Relaxed structures: Fm-3m NbN(100) on I41/amd HfSiO4(110)

6 cells of NbN(100) on 2 of HfSiO4(110), with [011] along [001]; the film is strained by −0.8% and −4.3% in the plane and +1.1% along its normal. The learned potential PET-MAD placed the film on the substrate, for up to three pairs of terminations. DFT then relaxed up to 6 Å on each side of the interface, with the rest of the substrate held and the rest of the film rigid, and the same atoms of each slab alone.

The interface (16 Hf, 36 N, 36 Nb, 64 O and 16 Si atoms), relaxed in r2SCAN+rVV10:
168
Lattice="3.2248 5.0152 0 -7.7998 5.0152 0 0 0 44.8" pbc="T T F"
O -1.344 1.078 6.65
O -0.925 3.926 6.634
O -3.632 6.093 6.65
O -3.213 8.941 6.634
Si -1.143 2.507 7.431
Si -3.43 7.522 7.431
Hf -5.045 5.013 7.692
Hf 0.467 5.013 7.692
O -2.492 2.213 8.383
O 0.192 2.814 8.401
O -4.78 7.228 8.383
O -2.095 7.83 8.401
O -3.614 4.593 9.088
O 1.898 4.593 9.088
O -6.482 5.442 9.077
O -0.97 5.442 9.077
Si -0.001 0.001 9.932
Hf -3.9 2.509 9.899
Hf 1.612 2.509 9.899
Si -2.289 5.016 9.932
O -0.131 1.361 10.789
O -2.152 3.653 10.784
O -2.419 6.377 10.789
O -4.44 8.668 10.784
O -4.907 3.651 11.38
O 0.606 3.651 11.38
O -5.18 6.379 11.377
O 0.333 6.379 11.377
Hf -1.144 2.508 12.242
Si -5.044 5.015 12.242
Si 0.469 5.015 12.242
Hf -3.431 7.523 12.242
O -6.348 4.573 13.1
O -0.835 4.574 13.1
O -3.74 5.457 13.1
O 1.773 5.457 13.1
O 0.308 2.066 13.702
O -2.596 2.949 13.702
O -1.979 7.081 13.702
O -4.883 7.965 13.702
Hf 0 0 14.56
Si -3.9 2.508 14.56
Si 1.612 2.508 14.56
Hf -2.288 5.015 14.56
O -4.039 3.877 15.418
O 1.473 3.877 15.418
O -6.048 6.153 15.418
O -0.536 6.153 15.418
O -1.005 1.138 16.02
O -1.283 3.877 16.02
O -3.292 6.153 16.02
O -3.571 8.893 16.02
Si -1.144 2.508 16.878
Hf -5.044 5.015 16.878
Hf 0.469 5.015 16.878
Si -3.431 7.523 16.878
O -2.448 2.066 17.736
O 0.16 2.949 17.736
O -4.735 7.081 17.736
O -2.127 7.965 17.736
O -3.592 4.574 18.338
O 1.921 4.574 18.338
O -6.496 5.457 18.338
O -0.984 5.457 18.338
Si 0 0 19.196
Hf -3.9 2.508 19.196
Hf 1.612 2.508 19.196
Si -2.288 5.015 19.196
O -0.137 1.366 20.051
O -2.143 3.647 20.063
O -2.433 6.383 20.063
O -4.438 8.665 20.051
O -4.892 3.67 20.643
O 0.316 6.36 20.644
O 0.616 3.627 20.686
O -5.192 6.404 20.687
Hf -1.136 2.47 21.525
Si -5.051 5.023 21.518
Si 0.475 5.007 21.518
Hf -3.44 7.561 21.525
O -6.353 4.56 22.35
O -0.845 4.569 22.378
O -3.73 5.461 22.377
O 1.777 5.47 22.351
O -2.583 2.839 23.001
O -1.992 7.191 22.999
O 0.256 2.07 23.066
O -4.831 7.961 23.066
Hf -2.288 5.015 23.723
Hf -0.001 0 23.843
Si -3.901 2.508 23.932
Si 1.612 2.508 23.923
O 1.365 3.994 24.556
O -5.944 6.039 24.559
O -3.659 3.887 24.796
O -0.919 6.143 24.796
N -0.002 0.001 25.973
N 1.609 2.509 26.702
N -2.549 1.717 26.808
N -0.96 4.111 26.803
Nb 1.239 4.563 26.825
Nb -5.818 5.47 26.827
N -3.62 5.922 26.806
N -2.032 8.316 26.81
Nb -0.464 1.982 26.973
Nb -3.231 3.826 27.024
Nb -1.348 6.206 27.023
Nb -4.118 8.051 26.974
Nb -0.003 0.002 28.946
Nb 1.61 2.507 28.933
Nb -5.117 3.436 29.012
Nb -0.978 4.273 28.976
Nb -3.603 5.761 28.978
Nb 0.537 6.597 29.011
N -0.541 2.117 29.081
N 1.134 4.564 29.14
N -5.715 5.467 29.142
N -4.039 7.916 29.083
N -2.992 3.691 29.253
N -1.588 6.342 29.253
N -0.005 0.005 31.148
N 1.611 2.507 31.253
N -5.157 3.317 31.326
N -0.888 4.128 31.285
N -3.692 5.907 31.289
N 0.579 6.712 31.325
Nb -0.492 2.036 31.506
Nb -3.025 3.851 31.485
Nb 1.185 4.622 31.511
Nb -5.766 5.404 31.51
Nb -1.555 6.179 31.485
Nb -4.09 8.003 31.504
Nb -0.003 0.008 33.618
Nb -2.602 1.68 33.618
N -0.497 2.097 33.619
Nb 1.61 2.516 33.618
Nb -5.202 3.352 33.618
N -3.097 3.768 33.619
Nb -0.99 4.188 33.618
N 1.115 4.604 33.619
N -5.697 5.44 33.619
Nb -3.59 5.859 33.618
N -1.485 6.276 33.619
N -4.085 7.948 33.619
N 0 0.009 35.796
N -2.6 1.681 35.796
N 1.613 2.517 35.796
N -5.2 3.353 35.796
N -0.987 4.189 35.796
N -3.587 5.861 35.796
Nb -0.494 2.101 36.015
Nb -3.093 3.773 36.015
Nb 1.119 4.609 36.015
Nb -5.693 5.444 36.015
Nb -1.481 6.28 36.015
Nb -4.081 7.952 36.015
Nb 0.003 0.01 37.949
Nb -2.596 1.681 37.949
Nb 1.616 2.517 37.949
Nb -5.196 3.353 37.949
Nb -0.984 4.189 37.949
Nb -3.584 5.861 37.949
N -0.49 2.099 38.248
N -3.09 3.77 38.248
N 1.123 4.606 38.248
N -5.69 5.442 38.248
N -1.477 6.278 38.248
N -4.077 7.95 38.248

The strained slab of Fm-3m NbN(100) alone (36 N and 36 Nb atoms), relaxed in r2SCAN+rVV10:
72
Lattice="3.2248 5.0152 0 -7.7998 5.0152 0 0 0 25.6" pbc="T T F"
N 1.596 2.489 6.96
N -1.013 4.167 6.957
N 3.202 5.022 6.963
N -3.593 5.859 7.015
N 0.625 6.678 6.959
N -2.003 8.332 6.995
Nb -0.507 2.088 7.311
Nb -3.119 3.753 7.338
Nb 1.096 4.58 7.335
Nb -5.704 5.415 7.339
Nb -1.462 6.248 7.329
Nb -4.123 7.959 7.331
Nb 1.605 2.566 9.296
Nb -5.161 3.418 9.321
Nb -0.946 4.202 9.294
Nb -3.674 5.733 9.287
Nb 0.561 6.645 9.276
Nb -4.603 9.961 9.277
N -0.517 2.065 9.427
N -3.021 3.706 9.497
N 1.118 4.615 9.529
N -5.79 5.485 9.496
N -1.577 6.293 9.456
N -4.03 7.871 9.458
N -3.623 5.809 11.537
N 1.557 2.556 11.58
N -5.199 3.356 11.595
N -0.932 4.155 11.58
N 0.539 6.715 11.558
N -4.526 9.97 11.561
Nb -0.548 2.018 11.794
Nb -3.052 3.777 11.816
Nb 1.169 4.69 11.824
Nb -5.709 5.485 11.815
Nb -1.558 6.244 11.8
Nb -4.083 7.868 11.799
N -0.503 2.081 13.923
Nb 1.604 2.5 13.922
N -3.103 3.753 13.923
Nb -0.996 4.172 13.922
N 1.109 4.589 13.923
Nb 3.216 5.008 13.922
N -5.703 5.424 13.923
Nb -3.596 5.844 13.922
N -1.491 6.26 13.923
Nb 0.616 6.68 13.922
N -4.091 7.932 13.923
Nb -1.984 8.351 13.922
N 1.607 2.501 16.1
N -0.993 4.173 16.1
N 3.219 5.009 16.1
N -3.593 5.845 16.1
N 0.619 6.681 16.1
N -1.981 8.352 16.1
Nb -0.5 2.086 16.319
Nb -3.1 3.757 16.319
Nb 1.113 4.593 16.319
Nb -5.699 5.429 16.319
Nb -1.487 6.265 16.319
Nb -4.087 7.936 16.319
Nb -0.99 4.173 18.253
Nb -3.59 5.845 18.253
Nb 0.622 6.681 18.253
Nb -6.19 7.517 18.253
Nb -1.978 8.353 18.253
Nb -4.578 10.024 18.253
N -0.496 2.083 18.552
N -3.096 3.755 18.552
N 1.117 4.591 18.552
N -5.696 5.427 18.552
N -1.484 6.263 18.552
N -4.083 7.934 18.552
